Relaxed structures from a DFT study of Cr on Ga's site in GaN (P63mc)

They can include metastable forms and reference structures, such as a clean host or a free molecule. Learned potentials proposed many of the starting structures, and made any amorphous part.

A periodic cell (CrGa149N150, charge +1, net moment 2 μB), relaxed in DD-r2SCAN (18.4% exact exchange):
300
Lattice="15.8551 0 0 -7.9275 13.7309 0 0 0 15.4707" pbc="T T T"
Ga 3.187 1.847 0.011
Ga 6.343 1.832 -0.001
Ga 9.511 1.832 -0.001
Ga 12.667 1.847 0.011
Ga -1.609 4.583 0.011
Ga 1.608 4.583 0.011
Ga 4.764 4.582 0
Ga 7.927 4.578 -0.001
Ga 11.089 4.582 0
Ga -3.173 7.324 -0.001
Ga -0.001 7.326 0.002
Ga 3.172 7.324 -0.001
Ga 6.342 7.323 -0.001
Ga 9.512 7.323 -0.001
Ga -4.757 10.068 -0.001
Ga -1.585 10.07 0
Ga 1.584 10.07 0
Ga 4.756 10.068 -0.001
Ga 7.927 10.06 0
Ga -6.349 12.793 0.011
Ga -3.17 12.814 0.002
Ga -0.001 12.815 0
Ga 3.168 12.814 0.002
Ga 6.347 12.793 0.011
N -0.001 1.831 1.859
N 3.172 1.833 1.944
N 6.341 1.831 1.942
N 9.513 1.831 1.942
N 12.682 1.833 1.944
N -1.588 4.577 1.944
N 1.587 4.577 1.944
N 4.756 4.577 1.943
N 7.927 4.577 1.943
N 11.098 4.577 1.943
N -3.171 7.323 1.942
N -0.001 7.322 1.944
N 3.17 7.323 1.942
N 6.341 7.323 1.943
N 9.513 7.323 1.943
N -4.758 10.07 1.942
N -1.586 10.069 1.943
N 1.585 10.069 1.943
N 4.756 10.07 1.942
N 7.927 10.069 1.943
N -6.344 12.814 1.944
N -3.172 12.816 1.944
N -0.001 12.816 1.943
N 3.171 12.816 1.944
N 6.342 12.814 1.944
Ga 1.601 0.906 2.573
Ga 4.763 0.913 2.582
Ga 7.927 0.915 2.578
Ga 11.091 0.913 2.582
Ga 14.252 0.906 2.573
Ga -0.001 3.681 2.573
Ga 3.177 3.665 2.586
Ga 6.343 3.662 2.579
Ga 9.51 3.662 2.579
Ga 12.677 3.665 2.586
Ga -1.587 6.415 2.582
Ga 1.586 6.415 2.582
Ga 4.757 6.409 2.579
Ga 7.927 6.408 2.578
Ga 11.097 6.409 2.579
Ga -3.171 9.154 2.578
Ga -0.001 9.156 2.579
Ga 3.17 9.154 2.578
Ga 6.341 9.152 2.579
Ga 9.513 9.152 2.579
Ga -4.752 11.895 2.582
Ga -1.584 11.899 2.579
Ga 1.583 11.899 2.579
Ga 4.75 11.895 2.582
Ga 7.927 11.893 2.586
N 1.579 0.919 4.508
N 4.754 0.916 4.523
N 7.927 0.916 4.522
N 11.099 0.916 4.523
N 14.275 0.919 4.508
N -0.001 3.655 4.508
N 3.17 3.662 4.523
N 6.341 3.661 4.522
N 9.513 3.661 4.522
N 12.684 3.662 4.524
N -1.585 6.406 4.523
N 1.584 6.406 4.523
N 4.755 6.408 4.522
N 7.927 6.408 4.522
N 11.098 6.408 4.522
N -3.172 9.154 4.522
N -0.001 9.154 4.522
N 3.171 9.154 4.522
N 6.341 9.155 4.522
N 9.512 9.155 4.522
N -4.758 11.902 4.523
N -1.587 11.9 4.522
N 1.585 11.9 4.522
N 4.757 11.902 4.523
N 7.927 11.9 4.524
Ga -0.001 1.831 5.16
Ga 3.171 1.832 5.156
Ga 6.342 1.831 5.158
Ga 9.511 1.831 5.158
Ga 12.683 1.832 5.156
Ga -1.587 4.577 5.156
Ga 1.586 4.577 5.156
Ga 4.758 4.578 5.159
Ga 7.927 4.578 5.157
Ga 11.096 4.578 5.159
Ga -3.173 7.324 5.158
Ga -0.001 7.325 5.159
Ga 3.171 7.324 5.158
Ga 6.342 7.323 5.157
Ga 9.512 7.323 5.157
Ga -4.757 10.068 5.158
Ga -1.586 10.069 5.157
Ga 1.585 10.069 5.157
Ga 4.756 10.068 5.158
Ga 7.927 10.067 5.159
Ga -6.343 12.815 5.156
Ga -3.171 12.815 5.159
Ga -0.001 12.816 5.157
Ga 3.169 12.815 5.159
Ga 6.342 12.815 5.156
N -0.001 1.831 7.101
N 3.168 1.83 7.099
N 6.341 1.831 7.102
N 9.513 1.831 7.102
N 12.685 1.83 7.099
N -1.585 4.576 7.099
N 1.583 4.576 7.099
N 4.755 4.577 7.102
N 7.927 4.577 7.101
N 11.099 4.577 7.102
N -3.171 7.323 7.102
N -0.001 7.323 7.102
N 3.17 7.323 7.102
N 6.341 7.323 7.101
N 9.513 7.323 7.101
N -4.757 10.07 7.102
N -1.586 10.069 7.101
N 1.585 10.069 7.101
N 4.756 10.07 7.102
N 7.927 10.071 7.102
N -6.343 12.818 7.099
N -3.172 12.816 7.102
N -0.001 12.816 7.101
N 3.171 12.816 7.102
N 6.342 12.818 7.099
Ga 1.586 0.915 7.734
Ga 4.756 0.915 7.734
Ga 7.927 0.915 7.735
Ga 11.097 0.915 7.734
Ga 14.267 0.915 7.734
Ga -0.001 3.663 7.734
Ga 3.17 3.662 7.734
Ga 6.342 3.662 7.735
Ga 9.512 3.662 7.735
Ga 12.683 3.662 7.734
Ga -1.586 6.408 7.734
Ga 1.585 6.408 7.734
Ga 4.756 6.408 7.735
Ga 7.927 6.408 7.734
Ga 11.098 6.408 7.735
Ga -3.171 9.154 7.735
Ga -0.001 9.155 7.734
Ga 3.17 9.154 7.735
Ga 6.341 9.153 7.735
Ga 9.513 9.153 7.735
Ga -4.757 11.9 7.734
Ga -1.586 11.9 7.734
Ga 1.584 11.9 7.734
Ga 4.755 11.9 7.734
Ga 7.927 11.9 7.734
N 1.585 0.915 9.682
N 4.755 0.916 9.681
N 7.927 0.916 9.68
N 11.099 0.916 9.681
N 14.268 0.915 9.682
N -0.001 3.662 9.682
N 3.169 3.661 9.682
N 6.341 3.661 9.68
N 9.513 3.661 9.68
N 12.685 3.661 9.682
N -1.586 6.406 9.681
N 1.585 6.406 9.681
N 4.756 6.408 9.68
N 7.927 6.408 9.679
N 11.098 6.408 9.68
N -3.172 9.154 9.68
N -0.001 9.154 9.68
N 3.17 9.154 9.68
N 6.341 9.154 9.68
N 9.512 9.154 9.68
N -4.758 11.901 9.681
N -1.586 11.9 9.68
N 1.585 11.9 9.68
N 4.757 11.901 9.681
N 7.927 11.902 9.682
Ga -0.001 1.831 10.299
Ga 3.172 1.831 10.311
Ga 6.342 1.831 10.311
Ga 9.511 1.831 10.311
Ga 12.681 1.831 10.311
Ga -1.588 4.579 10.311
Ga 1.586 4.579 10.311
Ga 4.758 4.578 10.311
Ga 7.927 4.578 10.311
Ga 11.096 4.578 10.311
Ga -3.173 7.324 10.311
Ga -0.001 7.325 10.311
Ga 3.171 7.324 10.311
Ga 6.342 7.323 10.311
Ga 9.512 7.323 10.311
Ga -4.757 10.068 10.311
Ga -1.586 10.07 10.312
Ga 1.585 10.07 10.312
Ga 4.756 10.068 10.311
Ga 7.927 10.067 10.311
Ga -6.342 12.814 10.311
Ga -3.171 12.815 10.311
Ga -0.001 12.815 10.312
Ga 3.169 12.815 10.311
Ga 6.341 12.814 10.311
N -0.001 1.831 12.254
N 3.167 1.83 12.266
N 6.34 1.831 12.259
N 9.514 1.831 12.259
N 12.687 1.83 12.266
N -1.584 4.574 12.266
N 1.582 4.574 12.266
N 4.755 4.577 12.258
N 7.927 4.577 12.257
N 11.098 4.577 12.258
N -3.171 7.322 12.259
N -0.001 7.323 12.258
N 3.169 7.322 12.259
N 6.341 7.323 12.257
N 9.512 7.323 12.257
N -4.758 10.071 12.259
N -1.586 10.069 12.258
N 1.585 10.069 12.258
N 4.756 10.071 12.259
N 7.927 10.07 12.258
N -6.344 12.819 12.266
N -3.172 12.816 12.258
N -0.001 12.816 12.258
N 3.171 12.816 12.258
N 6.343 12.819 12.266
Ga 1.583 0.916 12.867
Ga 4.759 0.913 12.888
Ga 7.927 0.915 12.889
Ga 11.095 0.913 12.888
Ga 14.27 0.916 12.867
Ga -0.001 3.66 12.867
Ga 3.175 3.665 12.889
Ga 6.343 3.662 12.889
Ga 9.511 3.662 12.889
Ga 12.678 3.665 12.889
Ga -1.586 6.412 12.888
Ga 1.584 6.412 12.888
Ga 4.757 6.409 12.889
Ga 7.927 6.408 12.89
Ga 11.097 6.409 12.889
Ga -3.171 9.154 12.889
Ga -0.001 9.155 12.889
Ga 3.17 9.154 12.889
Ga 6.341 9.153 12.889
Ga 9.513 9.153 12.889
Ga -4.754 11.899 12.888
Ga -1.585 11.899 12.889
Ga 1.584 11.899 12.889
Ga 4.752 11.899 12.888
Ga 7.927 11.894 12.889
N 4.744 0.916 14.836
N 7.927 0.915 14.835
N 11.11 0.916 14.836
N 3.172 3.662 14.836
N 6.341 3.66 14.835
N 9.513 3.66 14.835
N 12.682 3.662 14.836
N -1.58 6.398 14.836
N 1.579 6.398 14.836
N 4.754 6.408 14.835
N 7.927 6.408 14.836
N 11.099 6.408 14.835
N -3.171 9.154 14.835
N -0.001 9.152 14.836
N 3.17 9.154 14.835
N 6.34 9.155 14.835
N 9.513 9.155 14.835
N -4.763 11.91 14.836
N -1.588 11.901 14.836
N 1.587 11.901 14.836
N 4.762 11.91 14.836
N 7.927 11.899 14.836
N 1.533 0.945 14.858
N 14.321 0.945 14.858
N -0.001 3.602 14.858
Cr -0.001 1.831 15.449

A periodic cell (CrGa149N150, net moment 3 μB), relaxed in DD-r2SCAN (18.4% exact exchange):
300
Lattice="15.8551 0 0 -7.9275 13.7309 0 0 0 15.4707" pbc="T T T"
Ga 0 1.831 0
Ga 3.17 1.831 0
Ga 6.342 1.83 0
Ga 9.513 1.828 0
Ga 12.683 1.83 0
Ga -1.586 4.577 0
Ga 1.585 4.577 -0.001
Ga 4.756 4.577 0
Ga -0.001 7.322 -0.001
Ga 3.171 7.322 -0.001
Ga -1.587 10.068 -0.001
Ga 1.585 10.068 -0.001
Ga 4.757 10.068 -0.001
Ga -6.343 12.817 -0.001
Ga -3.171 12.815 -0.001
Ga -0.001 12.814 0
Ga 3.171 12.814 0
Ga 6.341 12.815 -0.001
N -0.001 1.831 1.944
N 3.171 1.831 1.944
N 6.342 1.831 1.945
N 9.513 1.83 1.945
N 12.683 1.831 1.945
N -1.586 4.577 1.945
N 1.585 4.577 1.944
N 4.756 4.577 1.945
N 7.927 4.578 1.944
N 11.098 4.578 1.944
N -3.173 7.322 1.943
N -0.001 7.323 1.944
N 3.171 7.323 1.944
N 6.343 7.322 1.943
N 9.513 7.323 1.942
N -4.758 10.069 1.942
N -1.586 10.068 1.944
N 1.585 10.068 1.944
N 4.756 10.068 1.944
N 7.928 10.069 1.942
N -6.343 12.817 1.943
N -3.171 12.816 1.944
N 0 12.814 1.944
N 3.17 12.814 1.944
N 6.341 12.816 1.944
Ga 1.585 0.916 2.578
Ga 4.756 0.916 2.577
Ga 7.927 0.914 2.578
Ga 11.098 0.914 2.578
Ga 14.269 0.916 2.577
Ga -0.001 3.662 2.578
Ga 3.171 3.662 2.578
Ga 6.342 3.662 2.577
Ga 9.513 3.661 2.576
Ga 12.683 3.662 2.577
Ga -1.587 6.408 2.577
Ga 1.585 6.408 2.578
Ga 4.757 6.408 2.577
Ga 7.929 6.408 2.579
Ga 11.096 6.408 2.579
Ga -3.172 9.153 2.575
Ga -0.001 9.153 2.578
Ga 3.171 9.153 2.578
Ga 6.342 9.153 2.575
Ga 9.513 9.153 2.578
Ga -4.757 11.901 2.575
Ga -1.586 11.899 2.577
Ga 1.585 11.899 2.578
Ga 4.756 11.899 2.577
Ga 7.927 11.901 2.575
N 1.585 0.917 4.522
N 4.756 0.917 4.522
N 7.927 0.914 4.522
N 11.098 0.914 4.522
N 14.269 0.917 4.522
N -0.001 3.663 4.523
N 3.171 3.663 4.523
N 6.342 3.662 4.522
N 9.513 3.66 4.522
N 12.683 3.662 4.522
N -1.588 6.408 4.523
N 1.585 6.408 4.523
N 4.758 6.408 4.523
N 7.93 6.409 4.527
N 11.095 6.409 4.527
N -3.171 9.153 4.521
N -0.001 9.153 4.523
N 3.171 9.153 4.523
N 6.341 9.153 4.521
N 9.513 9.154 4.525
N -4.757 11.903 4.519
N -1.586 11.899 4.522
N 1.585 11.899 4.522
N 4.756 11.899 4.522
N 7.927 11.903 4.519
Ga -0.001 1.832 5.156
Ga 3.171 1.832 5.156
Ga 6.342 1.831 5.155
Ga 9.513 1.829 5.156
Ga 12.683 1.831 5.155
Ga -1.587 4.577 5.156
Ga 1.585 4.577 5.156
Ga 4.757 4.577 5.156
Ga 7.928 4.575 5.155
Ga 11.097 4.575 5.155
Ga -3.172 7.324 5.157
Ga -0.001 7.323 5.156
Ga 3.171 7.323 5.156
Ga 6.343 7.324 5.157
Ga 9.513 7.326 5.166
Ga -4.755 10.073 5.152
Ga -1.586 10.069 5.156
Ga 1.585 10.068 5.156
Ga 4.756 10.069 5.156
Ga 7.925 10.073 5.152
Ga -6.343 12.817 5.155
Ga -3.171 12.817 5.154
Ga -0.001 12.814 5.156
Ga 3.171 12.814 5.156
Ga 6.341 12.817 5.154
N -0.001 1.833 7.101
N 3.171 1.833 7.101
N 6.343 1.83 7.1
N 9.513 1.827 7.1
N 12.682 1.83 7.099
N -1.588 4.577 7.101
N 1.585 4.577 7.101
N 4.758 4.577 7.101
N 7.929 4.573 7.1
N 11.096 4.573 7.1
N -3.174 7.323 7.104
N -0.001 7.322 7.101
N 3.171 7.322 7.101
N 6.344 7.323 7.104
N 9.513 7.333 7.124
N -4.75 10.079 7.094
N -1.586 10.068 7.101
N 1.585 10.067 7.101
N 4.756 10.068 7.101
N 7.92 10.079 7.094
N -6.343 12.819 7.1
N -3.169 12.819 7.098
N 0 12.813 7.1
N 3.17 12.813 7.1
N 6.339 12.819 7.098
Ga 1.585 0.919 7.734
Ga 4.757 0.918 7.734
Ga 7.927 0.913 7.734
Ga 11.098 0.913 7.734
Ga 14.268 0.918 7.734
Ga -0.001 3.663 7.735
Ga 3.171 3.663 7.735
Ga 6.342 3.659 7.736
Ga 9.513 3.656 7.736
Ga 12.683 3.659 7.736
Ga -1.586 6.407 7.735
Ga 1.585 6.408 7.735
Ga 4.757 6.407 7.735
Ga 7.924 6.4 7.737
Ga 11.102 6.399 7.737
Ga -3.173 9.156 7.735
Ga -0.001 9.153 7.735
Ga 3.171 9.153 7.735
Ga 6.343 9.156 7.735
Ga 9.513 9.186 7.73
Ga -4.754 11.908 7.734
Ga -1.586 11.9 7.734
Ga 1.585 11.898 7.734
Ga 4.756 11.9 7.734
Ga 7.924 11.908 7.734
N 1.585 0.924 9.679
N 4.757 0.921 9.678
N 7.926 0.909 9.68
N 11.099 0.909 9.68
N 14.268 0.921 9.678
N 9.513 3.646 9.68
N -0.001 3.665 9.68
N 3.171 3.665 9.68
N 6.338 3.652 9.68
N 12.687 3.652 9.68
N -1.589 6.408 9.68
N 1.585 6.409 9.68
N 4.759 6.408 9.68
N 7.924 6.371 9.688
N 11.101 6.37 9.688
N -3.177 9.155 9.68
N -0.001 9.152 9.679
N 3.171 9.152 9.679
N 6.347 9.155 9.68
N 9.512 9.259 9.664
N -4.747 11.927 9.678
N -1.586 11.899 9.679
N 1.585 11.896 9.679
N 4.756 11.899 9.679
N 7.917 11.927 9.678
Ga -0.002 1.834 10.313
Ga 3.172 1.834 10.313
Ga 6.342 1.827 10.315
Ga 9.513 1.819 10.314
Ga 12.683 1.827 10.315
Ga -1.589 4.575 10.313
Ga 1.585 4.578 10.313
Ga 4.759 4.575 10.313
Ga 7.929 4.556 10.319
Ga 11.096 4.556 10.319
Ga -3.175 7.321 10.315
Ga -0.002 7.322 10.314
Ga 3.172 7.322 10.314
Ga 6.345 7.321 10.315
Cr 9.513 7.354 10.261
Ga -4.748 10.102 10.314
Ga -1.587 10.068 10.313
Ga 1.585 10.066 10.313
Ga 4.757 10.068 10.313
Ga 7.918 10.102 10.315
Ga -6.343 12.824 10.311
Ga -3.165 12.826 10.315
Ga 0 12.811 10.313
Ga 3.17 12.811 10.313
Ga 6.335 12.826 10.315
N 9.513 7.32 12.226
N -0.001 1.832 12.258
N 3.171 1.832 12.258
N 6.342 1.828 12.26
N 9.513 1.825 12.259
N 12.683 1.828 12.26
N -1.587 4.576 12.259
N 1.585 4.577 12.258
N 4.757 4.576 12.259
N 7.927 4.567 12.261
N 11.098 4.567 12.261
N -3.173 7.322 12.258
N -0.001 7.322 12.258
N 3.171 7.322 12.258
N 6.343 7.322 12.258
N -4.754 10.076 12.258
N -1.586 10.068 12.258
N 1.585 10.067 12.258
N 4.756 10.068 12.258
N 7.924 10.076 12.258
N -6.343 12.818 12.257
N -3.169 12.817 12.26
N 0 12.812 12.258
N 3.17 12.812 12.258
N 6.339 12.818 12.26
Ga 1.585 0.918 12.891
Ga 4.756 0.916 12.893
Ga 7.927 0.912 12.893
Ga 11.098 0.912 12.893
Ga 14.269 0.916 12.893
Ga -0.001 3.662 12.892
Ga 3.171 3.662 12.892
Ga 6.341 3.658 12.894
Ga 9.513 3.655 12.895
Ga 12.684 3.658 12.894
Ga -1.587 6.407 12.892
Ga 1.585 6.408 12.892
Ga 4.757 6.407 12.892
Ga 7.931 6.402 12.879
Ga 11.094 6.402 12.879
Ga -3.173 9.154 12.891
Ga -0.001 9.153 12.892
Ga 3.171 9.153 12.892
Ga 6.343 9.154 12.891
Ga 9.512 9.155 12.877
Ga -4.757 11.905 12.893
Ga -1.586 11.899 12.892
Ga 1.585 11.897 12.892
Ga 4.756 11.899 12.892
Ga 7.927 11.905 12.893
N 1.585 0.917 14.836
N 4.756 0.916 14.838
N 7.927 0.913 14.838
N 11.098 0.913 14.838
N 14.269 0.916 14.838
N -0.001 3.662 14.837
N 3.171 3.662 14.837
N 6.341 3.661 14.839
N 9.513 3.659 14.839
N 12.684 3.661 14.839
N -1.587 6.407 14.837
N 1.585 6.408 14.837
N 4.757 6.407 14.837
N 7.929 6.407 14.829
N 11.096 6.407 14.829
N -3.172 9.153 14.836
N -0.001 9.153 14.836
N 3.171 9.153 14.836
N 6.342 9.153 14.836
N 9.513 9.151 14.826
N -4.757 11.901 14.837
N -1.586 11.899 14.837
N 1.585 11.898 14.837
N 4.756 11.899 14.837
N 7.927 11.901 14.837
Ga 7.928 4.577 15.469
Ga 11.098 4.577 15.469
Ga -3.174 7.322 15.467
Ga 6.344 7.322 15.467
Ga 9.513 7.322 15.465
Ga -4.759 10.068 15.466
Ga 7.929 10.068 15.466

A periodic cell (CrGa149N150, charge -1, net moment 4 μB), relaxed in DD-r2SCAN (18.4% exact exchange):
300
Lattice="15.8551 0 0 -7.9275 13.7309 0 0 0 15.4707" pbc="T T T"
Ga 6.349 1.832 0.001
Ga 9.505 1.832 0.001
Ga 7.927 4.579 0
Ga -3.176 7.329 0.001
Ga 3.175 7.329 0.001
Ga 6.343 7.322 0
Ga 9.511 7.322 0
Ga -4.755 10.063 0.001
Ga 4.753 10.063 0.001
N 3.178 1.831 1.946
N 6.345 1.832 1.948
N 9.509 1.832 1.948
N 12.676 1.831 1.947
N -1.59 4.584 1.947
N 1.589 4.584 1.947
N 4.757 4.578 1.945
N 7.927 4.578 1.946
N 11.096 4.578 1.945
N -3.175 7.326 1.948
N -0.001 7.325 1.944
N 3.173 7.326 1.948
N 6.342 7.323 1.946
N 9.511 7.323 1.946
N -4.757 10.066 1.948
N -1.586 10.069 1.945
N 1.585 10.069 1.945
N 4.755 10.066 1.948
N 7.927 10.068 1.945
N -6.339 12.809 1.946
N -3.17 12.815 1.944
N -0.001 12.816 1.945
N 3.169 12.815 1.944
N 6.338 12.809 1.947
N -0.001 1.831 2.013
Ga 1.579 0.919 2.571
Ga 4.755 0.916 2.575
Ga 7.927 0.916 2.579
Ga 11.099 0.916 2.575
Ga 14.275 0.919 2.571
Ga -0.001 3.655 2.571
Ga 3.166 3.659 2.572
Ga 6.34 3.662 2.577
Ga 9.513 3.662 2.577
Ga 12.688 3.659 2.572
Ga -1.586 6.406 2.575
Ga 1.585 6.406 2.575
Ga 4.756 6.407 2.577
Ga 7.927 6.408 2.578
Ga 11.098 6.407 2.577
Ga -3.172 9.154 2.579
Ga -0.001 9.153 2.575
Ga 3.17 9.154 2.579
Ga 6.342 9.155 2.577
Ga 9.512 9.155 2.577
Ga -4.759 11.901 2.575
Ga -1.587 11.901 2.575
Ga 1.586 11.901 2.575
Ga 4.757 11.901 2.575
Ga 7.927 11.905 2.572
N 1.592 0.911 4.53
N 4.759 0.915 4.524
N 7.927 0.915 4.525
N 11.095 0.915 4.524
N 14.262 0.911 4.53
N -0.001 3.67 4.53
N 3.171 3.662 4.523
N 6.342 3.662 4.524
N 9.512 3.662 4.524
N 12.683 3.662 4.523
N -1.587 6.411 4.524
N 1.586 6.411 4.524
N 4.757 6.408 4.524
N 7.927 6.408 4.524
N 11.097 6.408 4.524
N -3.171 9.154 4.525
N -0.001 9.155 4.522
N 3.17 9.154 4.525
N 6.341 9.153 4.524
N 9.512 9.153 4.524
N -4.755 11.898 4.524
N -1.585 11.9 4.522
N 1.584 11.9 4.522
N 4.754 11.898 4.524
N 7.927 11.899 4.523
Ga -0.001 1.831 5.141
Ga 3.17 1.83 5.154
Ga 6.341 1.831 5.155
Ga 9.513 1.831 5.155
Ga 12.684 1.83 5.155
Ga -1.585 4.577 5.155
Ga 1.583 4.577 5.155
Ga 4.754 4.576 5.154
Ga 7.927 4.577 5.156
Ga 11.099 4.576 5.154
Ga -3.171 7.323 5.155
Ga -0.001 7.323 5.154
Ga 3.17 7.323 5.155
Ga 6.341 7.323 5.156
Ga 9.513 7.323 5.156
Ga -4.757 10.07 5.155
Ga -1.586 10.07 5.156
Ga 1.584 10.07 5.156
Ga 4.756 10.07 5.155
Ga 7.927 10.071 5.154
Ga -6.342 12.817 5.155
Ga -3.172 12.816 5.154
Ga -0.001 12.815 5.156
Ga 3.17 12.816 5.154
Ga 6.34 12.817 5.155
N -0.001 1.831 7.095
N 3.172 1.831 7.102
N 6.342 1.831 7.101
N 9.512 1.831 7.101
N 12.682 1.831 7.102
N -1.587 4.578 7.102
N 1.586 4.578 7.102
N 4.757 4.578 7.099
N 7.927 4.577 7.101
N 11.096 4.578 7.099
N -3.172 7.324 7.101
N -0.001 7.325 7.1
N 3.171 7.324 7.101
N 6.342 7.323 7.101
N 9.512 7.323 7.101
N -4.757 10.068 7.101
N -1.586 10.07 7.101
N 1.584 10.07 7.101
N 4.756 10.068 7.101
N 7.927 10.068 7.099
N -6.342 12.814 7.102
N -3.17 12.815 7.1
N -0.001 12.815 7.101
N 3.169 12.815 7.1
N 6.341 12.814 7.102
Ga 1.582 0.917 7.733
Ga 4.756 0.915 7.733
Ga 7.927 0.916 7.735
Ga 11.098 0.915 7.733
Ga 14.272 0.917 7.733
Ga -0.001 3.658 7.733
Ga 3.171 3.662 7.732
Ga 6.341 3.662 7.734
Ga 9.513 3.662 7.734
Ga 12.683 3.662 7.732
Ga -1.586 6.408 7.733
Ga 1.584 6.408 7.733
Ga 4.756 6.407 7.734
Ga 7.927 6.408 7.735
Ga 11.098 6.407 7.734
Ga -3.172 9.154 7.735
Ga -0.001 9.154 7.736
Ga 3.17 9.154 7.735
Ga 6.342 9.154 7.734
Ga 9.512 9.154 7.734
Ga -4.757 11.9 7.733
Ga -1.587 11.9 7.736
Ga 1.585 11.9 7.736
Ga 4.756 11.9 7.733
Ga 7.927 11.9 7.732
N 1.583 0.917 9.679
N 4.758 0.914 9.676
N 7.927 0.915 9.679
N 11.096 0.914 9.676
N 14.271 0.917 9.679
N -0.001 3.659 9.679
N 3.173 3.663 9.673
N 6.342 3.662 9.678
N 9.512 3.662 9.678
N 12.681 3.663 9.673
N -1.586 6.41 9.676
N 1.585 6.41 9.676
N 4.756 6.408 9.678
N 7.927 6.408 9.68
N 11.098 6.408 9.678
N -3.171 9.154 9.679
N -0.001 9.154 9.68
N 3.17 9.154 9.679
N 6.341 9.154 9.678
N 9.512 9.154 9.678
N -4.755 11.899 9.676
N -1.586 11.9 9.68
N 1.585 11.9 9.68
N 4.754 11.899 9.676
N 7.927 11.897 9.673
Ga -0.001 1.831 10.333
Ga 3.171 1.832 10.31
Ga 6.341 1.83 10.314
Ga 9.513 1.83 10.314
Ga 12.682 1.832 10.31
Ga -1.588 4.577 10.31
Ga 1.586 4.577 10.31
Ga 4.755 4.577 10.314
Ga 7.927 4.576 10.314
Ga 11.099 4.577 10.314
Ga -3.171 7.323 10.314
Ga -0.001 7.322 10.316
Ga 3.17 7.323 10.314
Ga 6.341 7.324 10.314
Ga 9.513 7.324 10.314
Ga -4.757 10.07 10.314
Ga -1.586 10.069 10.315
Ga 1.585 10.069 10.315
Ga 4.756 10.07 10.314
Ga 7.927 10.07 10.314
Ga -6.343 12.814 10.31
Ga -3.173 12.816 10.316
Ga -0.001 12.816 10.315
Ga 3.172 12.816 10.316
Ga 6.342 12.814 10.31
N 3.181 1.836 12.244
N 12.673 1.836 12.244
N -1.595 4.584 12.244
N 1.594 4.584 12.244
N -6.342 12.804 12.244
N 6.34 12.804 12.244
N -0.001 1.831 12.282
N 6.344 1.832 12.256
N 9.51 1.832 12.256
N 4.759 4.579 12.257
N 7.927 4.578 12.258
N 11.095 4.579 12.257
N -3.174 7.325 12.256
N -0.001 7.323 12.259
N 3.172 7.325 12.256
N 6.342 7.323 12.258
N 9.512 7.323 12.258
N -4.757 10.067 12.256
N -1.586 10.069 12.259
N 1.585 10.069 12.259
N 4.756 10.067 12.256
N 7.927 10.066 12.257
N -3.172 12.816 12.259
N -0.001 12.816 12.259
N 3.171 12.816 12.259
Ga 1.605 0.904 12.901
Ga 4.756 0.918 12.898
Ga 7.927 0.917 12.894
Ga 11.098 0.918 12.898
Ga 14.249 0.904 12.901
Ga -0.001 3.684 12.901
Ga 3.168 3.66 12.892
Ga 6.341 3.661 12.893
Ga 9.513 3.661 12.893
Ga 12.686 3.66 12.892
Ga -1.588 6.406 12.898
Ga 1.587 6.406 12.898
Ga 4.755 6.408 12.893
Ga 7.927 6.408 12.892
Ga 11.098 6.408 12.893
Ga -3.173 9.153 12.894
Ga -0.001 9.152 12.895
Ga 3.171 9.153 12.894
Ga 6.341 9.155 12.893
Ga 9.512 9.155 12.893
Ga -4.76 11.899 12.898
Ga -1.588 11.901 12.895
Ga 1.586 11.901 12.895
Ga 4.758 11.899 12.898
Ga 7.927 11.903 12.892
N 1.711 0.843 14.799
N 14.143 0.843 14.8
N 4.787 0.916 14.838
N 7.927 0.915 14.837
N 11.067 0.916 14.838
N 3.177 3.666 14.834
N 6.345 3.664 14.838
N 9.509 3.664 14.838
N 12.677 3.666 14.834
N -0.001 3.807 14.799
N -1.602 6.434 14.838
N 1.601 6.434 14.838
N 4.76 6.41 14.838
N 7.927 6.408 14.837
N 11.094 6.41 14.838
N 6.342 9.15 14.838
N 9.512 9.15 14.838
N -3.172 9.154 14.837
N -0.001 9.157 14.838
N 3.17 9.154 14.837
N -4.743 11.873 14.838
N -1.584 11.899 14.838
N 1.582 11.899 14.838
N 4.741 11.873 14.838
N 7.927 11.892 14.834
Cr -0.001 1.831 15.467
Ga 3.176 1.824 15.464
Ga 12.677 1.824 15.464
Ga -1.583 4.586 15.464
Ga 1.582 4.586 15.464
Ga 4.754 4.576 15.469
Ga 11.1 4.576 15.469
Ga -0.001 7.32 15.465
Ga -1.587 10.069 15.469
Ga 1.585 10.069 15.469
Ga 7.927 10.072 15.469
Ga -6.333 12.814 15.464
Ga -3.175 12.817 15.465
Ga -0.001 12.816 15.469
Ga 3.173 12.817 15.465
Ga 6.332 12.814 15.464
